Relaxed structures: Fm-3m Al(100) on Immm K2PtS2(011)

8 cells of Al(100) on 3 of K2PtS2(011), with [010] along [31-1]; the film is strained by +3.8% and −3.7% in the plane and +0.2% along its normal. The learned potential PET-MAD placed the film on the substrate, for up to three pairs of terminations. DFT then relaxed up to 6 Å on each side of the interface, with the rest of the substrate held and the rest of the film rigid, and the same atoms of each slab alone.

The interface (Al48K24Pt12S24), relaxed in r2SCAN+rVV10:
108
Lattice="-5.4152 -5.8401 0 5.4152 -5.8401 0 0 0 46.08" pbc="T T F"
K -0.001 -10.392 6.526
K -1.806 -4.552 6.526
K 1.804 -4.552 6.526
S -1.809 -7.822 6.891
S 1.802 -7.822 6.891
S -0.004 -1.982 6.891
Pt -3.616 -6.94 8.136
Pt -0.005 -6.94 8.136
Pt 3.605 -6.94 8.136
S -1.809 -6.007 9.361
S 1.801 -6.007 9.361
S -0.004 -0.167 9.361
K -1.806 -9.204 9.894
K 1.804 -9.204 9.894
K -0.001 -3.364 9.894
K -3.61 -6.247 12.013
K 0 -6.247 12.013
K 3.61 -6.247 12.013
S 0 -9.456 12.519
S -1.805 -3.615 12.519
S 1.805 -3.615 12.519
Pt -1.805 -8.528 13.743
Pt 1.805 -8.528 13.743
Pt 0 -2.688 13.743
S -3.61 -7.6 14.967
S 0 -7.6 14.967
S 3.61 -7.6 14.967
K 0 -10.809 15.473
K -1.805 -4.969 15.473
K 1.805 -4.969 15.473
K -1.805 -7.823 17.637
K 1.805 -7.823 17.637
K 0 -1.983 17.637
S -3.61 -5.192 18.143
S 0 -5.192 18.143
S 3.61 -5.192 18.143
Pt 0 -10.104 19.366
Pt -1.805 -4.264 19.366
Pt 1.805 -4.264 19.366
S -1.805 -9.176 20.59
S 1.805 -9.176 20.59
S 0 -3.336 20.59
K -3.61 -6.545 21.096
K 0 -6.545 21.096
K 3.61 -6.545 21.096
K 0.003 -9.45 23.228
K -1.805 -3.591 23.226
K 1.802 -3.611 23.227
S 1.815 -6.777 23.716
S -1.806 -6.741 23.696
S -0.011 -0.936 23.716
Pt -3.61 -5.891 24.98
Pt -0.001 -5.891 24.98
Pt 3.61 -5.909 25.003
S -1.805 -5.034 26.222
S -0.021 -10.916 26.298
S 1.824 -5.077 26.298
K -1.807 -8.255 26.463
K 1.784 -8.341 26.473
K 0.022 -2.501 26.472
Al -0.417 -10.928 28.914
Al 2.214 -5.089 28.914
Al -3.168 -5.004 29.511
Al -0.451 -5.004 29.51
Al -3.191 -7.989 29.57
Al -0.432 -7.989 29.571
Al -0.473 -2.056 29.65
Al 2.265 -7.896 29.651
Al -1.812 -9.47 31.46
Al -1.811 -6.473 31.544
Al -4.519 -6.429 31.544
Al 0.896 -6.428 31.545
Al 3.604 -6.384 31.511
Al 0.883 -9.435 31.552
Al -1.811 -3.59 31.597
Al 0.909 -3.595 31.552
Al -0.459 -10.852 33.589
Al -3.164 -7.945 33.566
Al -0.459 -7.945 33.566
Al 2.25 -7.928 33.571
Al -3.164 -5.03 33.61
Al -0.459 -5.029 33.61
Al 2.252 -5.012 33.589
Al -0.457 -2.088 33.57
Al -1.811 -9.398 35.652
Al 0.896 -9.398 35.652
Al -4.519 -6.478 35.652
Al -1.811 -6.478 35.652
Al 0.896 -6.478 35.652
Al 3.604 -6.478 35.652
Al -1.811 -3.558 35.652
Al 0.896 -3.558 35.652
Al -0.461 -10.858 37.665
Al -3.169 -7.938 37.665
Al -0.461 -7.938 37.665
Al 2.246 -7.938 37.665
Al -3.169 -5.018 37.665
Al -0.461 -5.018 37.665
Al 2.246 -5.018 37.665
Al -0.461 -2.098 37.665
Al -1.815 -9.402 39.694
Al 0.892 -9.402 39.694
Al -4.523 -6.482 39.694
Al -1.815 -6.482 39.694
Al 0.892 -6.482 39.694
Al 3.6 -6.482 39.694
Al -1.815 -3.562 39.694
Al 0.892 -3.562 39.694

The strained slab of Fm-3m Al(100) alone (Al48), relaxed in r2SCAN+rVV10:
48
Lattice="-5.4152 -5.8401 0 5.4152 -5.8401 0 0 0 24" pbc="T T F"
Al -0.456 -10.855 6.845
Al -3.164 -7.935 6.844
Al -0.456 -7.935 6.845
Al 2.251 -7.935 6.845
Al -3.164 -5.015 6.845
Al -0.456 -5.015 6.845
Al 2.251 -5.015 6.845
Al -0.456 -2.095 6.844
Al -1.81 -9.395 8.901
Al 0.898 -9.394 8.901
Al -4.517 -6.474 8.901
Al -1.81 -6.474 8.901
Al 0.898 -6.474 8.901
Al 3.605 -6.474 8.901
Al -1.81 -3.554 8.901
Al 0.898 -3.554 8.901
Al -0.455 -10.855 10.943
Al -3.163 -7.935 10.944
Al -0.455 -7.935 10.944
Al 2.252 -7.935 10.944
Al -3.163 -5.015 10.944
Al -0.455 -5.015 10.944
Al 2.253 -5.015 10.944
Al -0.455 -2.095 10.944
Al -1.808 -9.395 13.008
Al 0.899 -9.395 13.008
Al -4.516 -6.474 13.008
Al -1.808 -6.474 13.008
Al 0.899 -6.474 13.008
Al 3.607 -6.474 13.008
Al -1.808 -3.554 13.008
Al 0.899 -3.554 13.008
Al -0.458 -10.855 15.021
Al -3.166 -7.935 15.021
Al -0.458 -7.935 15.021
Al 2.249 -7.935 15.021
Al -3.166 -5.015 15.021
Al -0.458 -5.015 15.021
Al 2.249 -5.015 15.021
Al -0.458 -2.095 15.021
Al -1.812 -9.399 17.05
Al 0.895 -9.399 17.05
Al -4.52 -6.479 17.05
Al -1.812 -6.479 17.05
Al 0.895 -6.479 17.05
Al 3.603 -6.479 17.05
Al -1.812 -3.558 17.05
Al 0.895 -3.558 17.05
